Relaxed structures: Fd-3m MgAl2O4(111) on Fd-3m ZnGa2O4(111)

2 cells of MgAl2O4(111) on 2 of ZnGa2O4(111), with [1-10] along [1-10]; the film is strained by +3.2% and +3.2% in the plane and −1.3% along its normal. The learned potential PET-MAD placed the film on the substrate, for up to three pairs of terminations. DFT then relaxed up to 6 Å on each side of the interface, with the rest of the substrate held and the rest of the film rigid, and the same atoms of each slab alone.

The interface (32 Al, 32 Ga, 16 Mg, 128 O and 16 Zn atoms), relaxed in r2SCAN+rVV10:
224
Lattice="-2.9424 5.0964 0 -8.8272 -5.0964 0 0 0 50.4" pbc="T T F"
Ga -5.886 3.393 6.736
Zn -5.973 -3.449 7.436
Zn -2.861 1.744 7.47
O -2.982 -0.127 7.58
O -7.248 2.604 7.598
O -4.54 2.577 7.589
O -10.18 -2.481 7.798
O -7.443 -2.467 7.755
O -8.798 -0.116 7.757
O -5.845 0.022 7.905
O -0.044 -0.025 7.888
Ga -8.789 -3.37 8.747
Ga -7.383 -0.867 8.729
Ga -10.254 -0.83 8.745
Ga -4.491 -0.826 8.932
Ga -5.906 1.618 8.933
Ga -4.317 4.302 8.961
O -2.935 -1.694 9.779
O -8.808 -1.688 9.886
O -7.503 -4.332 10.024
O -4.504 0.796 10.04
O -5.855 -1.556 10.061
O -7.217 0.804 10.063
O -1.366 0.766 10.064
O -2.961 3.531 10.065
Zn -5.932 -3.425 10.691
Zn -2.898 1.725 10.726
Ga -8.792 -5.076 11.267
Ga -5.921 -0.02 11.293
Zn -8.835 -1.703 11.814
Zn -2.934 -1.694 11.872
O -8.827 -3.553 12.543
O -10.433 -0.772 12.543
O -7.222 -0.772 12.543
O -4.548 -0.772 12.543
O -1.337 -0.772 12.543
O -5.885 1.544 12.543
O -5.885 -3.398 12.653
O -2.942 1.699 12.653
Ga -7.356 -4.247 13.689
Ga -5.885 -1.699 13.689
Ga -7.356 0.849 13.689
Ga -4.414 0.849 13.689
Ga -1.471 0.849 13.689
Ga -2.942 3.398 13.689
O -5.885 0 14.726
O 0 0 14.726
O -7.222 -2.626 14.836
O -4.548 -2.626 14.836
O -8.827 0.155 14.836
O -2.942 0.155 14.836
O -4.279 2.471 14.836
O -1.606 2.471 14.836
Zn -8.827 -1.699 15.491
Zn -2.942 -1.699 15.491
Ga -5.885 -3.398 16.092
Ga -2.942 1.699 16.092
Zn -5.885 0 16.692
Zn 0 0 16.692
O -7.222 -4.169 17.348
O -5.885 -1.854 17.348
O -7.49 0.927 17.348
O -4.279 0.927 17.348
O -1.605 0.927 17.348
O -2.942 3.243 17.348
O -8.827 -1.699 17.458
O -2.942 -1.699 17.458
Ga -7.356 -2.548 18.494
Ga -4.414 -2.548 18.494
Ga -8.827 0 18.494
Ga -2.942 0 18.494
Ga -4.414 2.548 18.494
Ga -1.471 2.548 18.494
O -5.885 -3.398 19.531
O -2.942 1.699 19.531
O -8.827 -3.243 19.641
O -10.164 -0.927 19.641
O -7.49 -0.927 19.641
O -4.279 -0.927 19.641
O -1.605 -0.927 19.641
O -5.885 1.854 19.641
Zn -5.885 0 20.284
Zn 0 0 20.296
Ga -8.832 -1.702 20.895
Ga -2.938 -1.696 20.891
Zn -5.885 -3.398 21.49
Zn -2.942 1.699 21.491
O -7.494 -2.477 22.146
O -4.278 -2.47 22.136
O -8.835 -0.155 22.146
O -2.935 -0.152 22.147
O -4.542 2.631 22.147
O -10.168 -2.473 22.158
O -5.885 0 22.246
O 0 0 22.262
Ga -8.828 -3.4 23.3
Ga -7.358 -0.85 23.277
Ga -10.301 -0.848 23.3
Ga -4.412 -0.85 23.276
Ga -1.469 -0.848 23.299
Ga -5.884 1.7 23.276
O -8.825 -1.697 24.314
O -2.945 -1.7 24.31
O -5.885 -1.541 24.419
O -7.22 0.77 24.419
O -4.548 0.772 24.419
O -7.526 -4.345 24.474
O -1.304 0.753 24.474
O -2.942 3.591 24.474
Zn -5.897 -3.405 25.049
Zn -2.93 1.706 25.045
Ga -5.885 0 25.677
Al 0 0 25.685
Mg -8.839 -1.706 26.267
Mg -2.931 -1.692 26.263
O -8.828 -3.595 26.891
O -10.469 -0.751 26.891
O -7.218 -0.77 26.94
O -4.553 -0.769 26.941
O -1.299 -0.75 26.892
O -5.884 1.538 26.941
O -5.883 -3.397 27.003
O -2.944 1.698 27
Al -7.358 -4.248 27.974
Al -5.886 -1.701 27.993
Al -7.359 0.85 27.993
Al -1.469 0.849 27.973
Al -4.411 0.851 27.991
Al -2.941 3.4 27.973
O 0 0 28.948
O -5.885 0 28.962
O -7.186 -2.654 29.062
O -4.593 -2.652 29.073
O -8.834 0.2 29.062
O -2.936 0.203 29.063
O -4.235 2.452 29.062
O -1.641 2.45 29.054
Mg -8.826 -1.698 29.65
Mg -2.943 -1.7 29.648
Al -5.889 -3.4 30.278
Al -2.939 1.701 30.275
Mg -5.884 0.001 30.899
Mg 0 0.001 30.889
O -7.185 -4.148 31.49
O -5.888 -1.894 31.491
O -7.527 0.944 31.491
O -4.242 0.948 31.49
O -1.642 0.944 31.491
O -2.946 3.203 31.491
O -8.829 -1.7 31.596
O -2.944 -1.7 31.596
Al -7.356 -2.548 32.572
Al -4.415 -2.549 32.572
Al -8.829 -0.001 32.571
Al -2.944 -0.001 32.571
Al -4.413 2.549 32.572
Al -1.473 2.547 32.572
O -5.885 -3.397 33.547
O -2.942 1.699 33.547
O -8.825 -3.203 33.652
O -10.129 -0.945 33.652
O -7.529 -0.948 33.653
O -4.244 -0.945 33.652
O -1.644 -0.948 33.653
O -5.883 1.893 33.652
Mg -5.886 -0.001 34.25
Mg -0.001 -0.001 34.25
Al -8.827 -1.699 34.868
Al -2.943 -1.699 34.868
Mg -5.885 -3.397 35.487
Mg -2.942 1.699 35.487
O -7.527 -2.453 36.085
O -10.127 -2.449 36.084
O -4.242 -2.449 36.084
O -8.831 -0.195 36.084
O -2.946 -0.195 36.084
O -4.584 2.643 36.085
O -5.887 -0.001 36.19
O -0.002 -0.001 36.19
Al -8.829 -3.399 37.165
Al -7.357 -0.851 37.165
Al -1.473 -0.851 37.165
Al -10.298 -0.849 37.166
Al -4.413 -0.849 37.166
Al -5.886 1.698 37.165
O -8.827 -1.699 38.14
O -2.942 -1.699 38.14
O -7.529 -4.346 38.246
O -5.883 -1.505 38.245
O -7.187 0.753 38.245
O -4.587 0.751 38.246
O -1.302 0.754 38.245
O -2.94 3.592 38.245
Mg -5.884 -3.398 38.876
Mg -2.947 1.695 38.923
Al -8.794 -5.076 39.438
Al -5.908 -0.014 39.462
Mg -8.779 -1.672 40.103
Mg -5.935 3.368 40.058
O -8.899 -3.595 40.622
O -10.504 -0.809 40.623
O -7.151 -0.732 40.648
O -4.54 -0.719 40.633
O -5.834 1.525 40.633
O -1.363 -0.786 40.722
O -8.865 1.675 40.787
O -2.957 1.692 41.021
Al -4.574 0.757 41.692
Al -1.338 0.802 41.736
Al -2.918 3.538 41.735
Al -7.293 -4.211 41.91
Al -5.934 -1.743 41.871
Al -7.418 0.828 41.871
O -8.815 -5.089 42.704
O -7.299 -2.602 42.734
O -4.53 -2.615 42.689
O -5.875 0.006 42.71
O -8.846 0.075 42.736
O -2.893 0.117 43.121
O -4.286 2.533 43.122
O -1.562 2.497 43.057
Mg -3.05 -1.761 43.286
Mg -8.732 -1.646 43.36
Al -2.93 1.705 43.676

The strained slab of Fd-3m MgAl2O4(111) alone (32 Al, 16 Mg and 64 O atoms), relaxed in r2SCAN+rVV10:
112
Lattice="-2.9424 5.0964 0 -8.8272 -5.0964 0 0 0 30.72" pbc="T T F"
Al -2.956 5.087 6.578
Mg -8.727 -1.642 6.941
Mg -5.98 3.34 6.901
O -8.897 -3.518 7.105
O -10.434 -0.848 7.108
O -4.322 4.297 7.183
O -7.248 -0.79 7.538
O -4.482 -0.8 7.485
O -5.875 1.612 7.485
O -8.854 1.681 7.505
O -2.959 1.688 7.512
Al -4.485 0.806 8.32
Al -5.846 -1.662 8.361
Al -7.302 0.86 8.36
Al -1.611 0.899 8.492
Al -2.97 3.251 8.491
Al -10.133 0.941 8.552
O -11.753 0.009 9.197
O -5.852 0.016 9.441
O -1.579 2.486 9.501
O -7.229 -2.677 9.595
O -8.873 0.171 9.596
O -2.88 0.197 9.599
O -7.567 2.423 9.574
O -4.21 2.503 9.6
Mg -5.938 3.365 10.136
Mg -8.777 -1.672 10.181
Al -8.803 1.711 10.775
Al -2.979 1.676 10.797
Mg -11.765 0.001 11.311
Mg -5.886 -0.002 11.358
O -5.888 -1.895 11.987
O -10.127 0.947 11.986
O -7.526 0.943 11.987
O -4.242 0.947 11.986
O -1.641 0.943 11.987
O -2.945 3.201 11.987
O -8.828 -1.701 12.092
O -5.886 3.395 12.092
Al -7.355 -2.549 13.068
Al -8.828 -0.003 13.067
Al -2.944 -0.003 13.067
Al -7.357 2.546 13.068
Al -4.413 2.547 13.068
Al -1.472 2.546 13.068
O -8.826 1.698 14.043
O -2.942 1.698 14.043
O -8.825 -3.205 14.148
O -10.129 -0.947 14.148
O -7.528 -0.95 14.149
O -4.244 -0.947 14.148
O -5.882 1.892 14.148
O -4.586 4.147 14.149
Mg -5.885 -0.002 14.746
Mg -2.943 5.094 14.746
Al -8.827 -1.7 15.364
Al -5.885 3.396 15.364
Mg -8.826 1.698 15.982
Mg -2.942 1.698 15.982
O -10.127 -2.451 16.58
O -7.526 -2.455 16.581
O -8.83 -0.196 16.58
O -2.945 -0.196 16.58
O -7.184 2.646 16.58
O -4.584 2.642 16.581
O -5.886 -0.003 16.686
O -2.944 5.094 16.686
Al -8.828 -3.4 17.661
Al -10.298 -0.85 17.662
Al -7.357 -0.852 17.661
Al -4.413 -0.85 17.662
Al -5.886 1.696 17.661
Al -4.414 4.244 17.661
O -8.826 -1.7 18.636
O -5.884 3.396 18.636
O -5.882 -1.506 18.741
O -10.471 0.749 18.742
O -4.586 0.749 18.742
O -7.186 0.752 18.741
O -1.301 0.752 18.741
O -2.94 3.59 18.741
Mg -8.826 1.697 19.372
Mg -2.946 1.694 19.419
Al -11.736 0.019 19.934
Al -5.908 -0.015 19.958
Mg -8.779 -1.673 20.599
Mg -5.935 3.366 20.554
O -8.898 -3.597 21.118
O -10.504 -0.81 21.119
O -7.15 -0.734 21.144
O -4.539 -0.721 21.129
O -5.834 1.523 21.129
O -4.305 4.309 21.218
O -8.864 1.674 21.283
O -2.956 1.691 21.517
Al -4.574 0.756 22.188
Al -1.338 0.8 22.232
Al -2.918 3.537 22.231
Al -5.933 -1.745 22.367
Al -7.418 0.827 22.367
Al -10.234 0.884 22.406
O -7.299 -2.604 23.23
O -11.756 0.006 23.2
O -5.875 0.004 23.206
O -8.846 0.073 23.232
O -7.472 2.48 23.185
O -2.892 0.116 23.617
O -4.286 2.532 23.618
O -1.561 2.495 23.553
Mg -5.992 3.334 23.782
Mg -8.732 -1.647 23.856
Al -2.93 1.704 24.172
